Relaxed surfaces of Mn5Co6Ge (Immm)

Miller indices refer to the conventional cell with roughly a = 4.0 Å, b = 5.7 Å, c = 12.1 Å. A slab's termination, or an adsorbate's site, needn't be the most stable one. Unless it was free, the lattice is the bulk crystal's, which may come from another functional.

A (001) slab (12 Co, 2 Ge and 10 Mn atoms, net moment 48.2 μB), relaxed in r2SCAN with the first 8 atoms held:
24
Lattice="4.013 0 0 0 5.69 0 0 0 24.331" pbc="T T F"
Ge 2.006 0 11.16
Co 0 1.428 11.16
Mn 2.006 2.845 11.16
Co 0 4.262 11.16
Mn 0 0 13.172
Co 2.006 1.424 13.176
Mn 0 2.845 13.171
Co 2.006 4.266 13.176
Co 0 1.424 7.065
Co 0 4.266 7.065
Mn 2.006 0 7.174
Mn 2.006 2.845 7.191
Mn 0 0 9.124
Mn 0 2.845 9.126
Co 2.006 1.422 9.151
Co 2.006 4.268 9.151
Mn 2.006 0 15.221
Co 0 1.423 15.179
Mn 2.006 2.845 15.182
Co 0 4.267 15.179
Ge 0 2.845 17.141
Mn 0 0 17.189
Co 2.006 1.474 17.233
Co 2.006 4.216 17.233

A (123) slab (36 Co, 6 Ge and 30 Mn atoms, net moment 146 μB), relaxed in r2SCAN:
72
Lattice="6.9634 0 0 0.0121 9.8383 0 0 0 24.3385" pbc="T T F"
Co 5.803 0.775 7.093
Co 3.491 2.436 7.064
Co 1.152 4.103 7.052
Co 5.8 5.776 7.083
Co 3.536 7.375 7.082
Co 1.121 9.02 7.081
Mn 1.161 1.641 7.171
Mn 5.798 3.268 7.173
Mn 3.481 4.909 7.169
Mn 1.17 6.577 7.172
Ge 5.805 8.198 7.216
Mn 3.486 9.811 7.169
Mn 0.008 0 9.149
Co 2.326 0.813 9.15
Mn 2.316 3.272 9.116
Co 4.646 4.086 9.142
Mn 6.968 4.915 9.116
Co 2.321 5.734 9.144
Mn 4.644 6.545 9.14
Mn 2.328 8.192 9.123
Ge 4.645 1.629 9.163
Co 6.965 2.454 9.152
Co 6.967 7.376 9.168
Co 4.654 9.008 9.169
Co 5.805 0.807 11.17
Mn 1.164 1.626 11.168
Co 3.481 2.445 11.159
Mn 5.809 3.271 11.168
Co 1.16 4.086 11.154
Ge 3.487 4.909 11.166
Co 5.816 5.729 11.159
Mn 1.171 6.544 11.171
Co 3.493 7.372 11.154
Mn 5.814 8.186 11.18
Co 1.17 9.003 11.162
Mn 3.489 9.824 11.176
Co 2.328 0.804 13.18
Mn 4.644 1.623 13.17
Co 0.003 2.442 13.168
Mn 2.331 3.264 13.163
Co 4.65 4.085 13.177
Mn 0.007 4.902 13.158
Co 2.328 5.716 13.184
Mn 4.649 6.544 13.167
Co 6.968 7.359 13.179
Ge 2.333 8.179 13.173
Co 4.66 9.001 13.184
Mn 0.012 9.817 13.171
Co 5.807 0.795 15.187
Ge 1.163 1.62 15.176
Co 3.482 2.436 15.189
Mn 5.801 3.25 15.19
Co 1.166 4.079 15.169
Mn 3.492 4.895 15.216
Co 5.817 5.711 15.17
Mn 1.176 6.543 15.198
Co 3.499 7.354 15.194
Mn 5.816 8.173 15.223
Co 1.174 9.002 15.197
Mn 3.504 9.816 15.222
Ge 0.015 4.89 17.123
Mn 4.648 1.608 17.167
Co 0.006 2.475 17.245
Mn 2.334 3.277 17.17
Mn 4.65 6.511 17.167
Mn 2.339 8.179 17.17
Mn 0.022 9.82 17.165
Co 2.317 0.813 17.274
Co 4.699 4.067 17.258
Co 2.284 5.713 17.256
Co 0.02 7.311 17.256
Co 4.668 8.985 17.287

A (100) slab (36 Co, 6 Ge and 30 Mn atoms, net moment 145.9 μB), relaxed in r2SCAN:
72
Lattice="5.69 0 0 0 12.0614 0 0 0 24.3125" pbc="T T F"
Co 1.463 1.974 7.081
Co 4.227 1.974 7.081
Co 1.401 6.031 7.056
Co 4.289 6.031 7.056
Co 1.463 10.087 7.081
Co 4.227 10.087 7.081
Mn 0 0 7.181
Ge 2.845 0 7.216
Mn 0 3.981 7.157
Mn 2.845 4.026 7.156
Mn 2.845 8.036 7.156
Mn 0 8.08 7.157
Mn 0 2.008 9.117
Mn 2.845 2.024 9.137
Co 1.421 4.019 9.139
Co 4.269 4.019 9.139
Ge 0 6.031 9.148
Mn 2.845 6.031 9.106
Co 1.421 8.043 9.139
Co 4.269 8.043 9.139
Mn 2.845 10.038 9.137
Mn 0 10.053 9.117
Co 1.422 0 9.159
Co 4.268 0 9.159
Co 1.429 6.031 11.138
Co 4.261 6.031 11.138
Mn 0 0 11.167
Ge 2.845 0 11.175
Co 1.419 2.014 11.155
Co 4.271 2.014 11.155
Mn 0 4.015 11.154
Mn 2.845 4.021 11.155
Mn 0 8.046 11.154
Mn 2.845 8.041 11.155
Co 1.419 10.047 11.155
Co 4.271 10.047 11.155
Ge 0 6.031 13.137
Mn 2.845 6.031 13.146
Co 1.416 0 13.174
Co 4.274 0 13.174
Mn 0 2.01 13.158
Mn 2.845 2.016 13.158
Co 1.426 4.017 13.158
Co 4.264 4.017 13.158
Co 1.426 8.045 13.158
Co 4.264 8.045 13.158
Mn 2.845 10.046 13.158
Mn 0 10.051 13.158
Mn 0 0 15.206
Ge 2.845 0 15.165
Co 1.424 2.012 15.174
Co 4.266 2.012 15.174
Mn 0 4.007 15.176
Mn 2.845 4.023 15.195
Co 1.423 6.031 15.153
Co 4.267 6.031 15.153
Mn 2.845 8.039 15.195
Mn 0 8.054 15.176
Co 1.424 10.05 15.174
Co 4.266 10.05 15.174
Ge 0 6.031 17.097
Mn 2.845 6.031 17.131
Mn 0 2.005 17.156
Mn 2.845 2.05 17.156
Co 1.382 4.056 17.232
Co 4.308 4.056 17.232
Co 1.382 8.005 17.232
Co 4.308 8.005 17.232
Mn 2.845 10.012 17.156
Mn 0 10.056 17.156
Co 1.444 0 17.256
Co 4.246 0 17.256

A (011) slab (24 Co, 4 Ge and 20 Mn atoms, net moment 101 μB), relaxed in r2SCAN:
48
Lattice="6.9634 0 0 -2.3127 7.6856 0 0 0 24.5723" pbc="T T F"
Ge 1.046 0.313 7.254
Co 3.287 1.006 7.572
Co 1.832 4.729 7.583
Mn 5.771 1.71 7.919
Mn 4.585 5.596 7.911
Co 1.192 2.531 8.323
Co 0.047 6.215 8.316
Mn 3.516 3.152 8.826
Mn 2.302 6.981 8.83
Co -1.058 3.878 9.152
Co 4.632 7.676 9.279
Mn 2.327 0.702 9.722
Mn 1.187 4.545 9.809
Co 4.659 1.402 10.103
Co 3.503 5.245 10.097
Mn 0.007 2.105 10.542
Mn -1.15 5.934 10.552
Co 2.335 2.787 10.996
Co 1.169 6.648 10.995
Mn 4.66 3.5 11.408
Mn 3.494 7.336 11.428
Co 1.156 0.35 11.858
Co -0.005 4.186 11.872
Ge 3.484 1.049 12.28
Ge 2.334 4.892 12.292
Co 5.823 1.755 12.7
Co 4.662 5.591 12.714
Mn 0.011 6.291 13.144
Mn 1.158 2.442 13.165
Co 3.483 3.154 13.576
Co 2.337 6.979 13.577
Mn 0.005 0.007 14.02
Mn -1.153 3.837 14.03
Co 2.315 0.696 14.476
Co 1.159 4.539 14.469
Mn 4.631 1.396 14.763
Mn 3.491 5.239 14.85
Co -1.127 5.951 15.293
Co -0.088 2.063 15.42
Mn 2.302 2.789 15.746
Mn 1.203 6.646 15.742
Co 4.626 3.411 16.25
Co 3.458 7.412 16.257
Mn 1.233 0.345 16.662
Mn 0.046 4.231 16.653
Co 3.986 1.212 16.989
Co 2.531 4.935 17
Ge 4.772 5.629 17.319
